Crystal record: CaPd5AlGa (I4mm)

This crystal was derived from MgPt5Al2 (I4/mmm; itself a constructed crystal) by replacing Pt by Pd, then replacing 50% of the Al by Ga in an ordered pattern, then replacing Mg by Ca.

How was it computed?
r2SCAN: meta-GGA DFT (VASP), gave the structure
PBEsol: plane-wave DFT (VASP), relaxed for itself
PET-OMat-S: machine-learned potential, relaxed for itself

Computing times, on virtual CPUs of a shared Intel Xeon server
Method | k-points | One run
r2SCAN (VASP) | 9×9×9 | 5.7 min on 1 CPU
PBEsol (VASP) | 9×9×9 | 2.4 min on 1 CPU
SCAN (VASP) | 9×9×9 | 7.3 min on 1 CPU
MS0 (VASP) | 9×9×9 | 3.6 min on 2 CPUs
PET-OMat-S | n/a | under 1 s on 1 CPU
One run is the wall time to compute the 8-atom cell from scratch, at fixed geometry with those k-points, plus any analysis of its bands, orbitals and charges, which differs between methods.

The density of states is a broadened average over interpolated bands, and can be 20% or more from the value at the Fermi level itself.

What does the calculation predict?
Method | Formation energy (eV/atom) | Volume per atom (Å³) | Bulk modulus (GPa) | Density of states at E_F (states/eV per atom)
r2SCAN | −0.746 | 15.83 | n/a | 0.34
PBEsol | −0.729 | 15.46 | n/a | 0.36
PET-OMat-S | −0.734 | 16.24 | 110 | n/a

It has no band gap in r2SCAN, and the states at the Fermi level are mainly Pd d and Pd p.

What is known of its stability?
At 0 K, PET-OMat-S finds no imaginary vibration in a supercell of 32 atoms.

Where are the atoms?
data_CaPd5AlGa
_symmetry_space_group_name_H-M 'I4mm'
_symmetry_Int_Tables_number 107
_cell_length_a 4.145
_cell_length_b 4.145
_cell_length_c 14.746
_cell_angle_alpha 90
_cell_angle_beta 90
_cell_angle_gamma 90
loop_
_atom_site_label
_atom_site_fract_x
_atom_site_fract_y
_atom_site_fract_z
Ca1 0 0 0.9999
Ga1 0 0 0.7477
Al1 0 0 0.2525
Pd1 0 0 0.5
Pd2 0 0.5 0.3543
Pd3 0 0.5 0.1456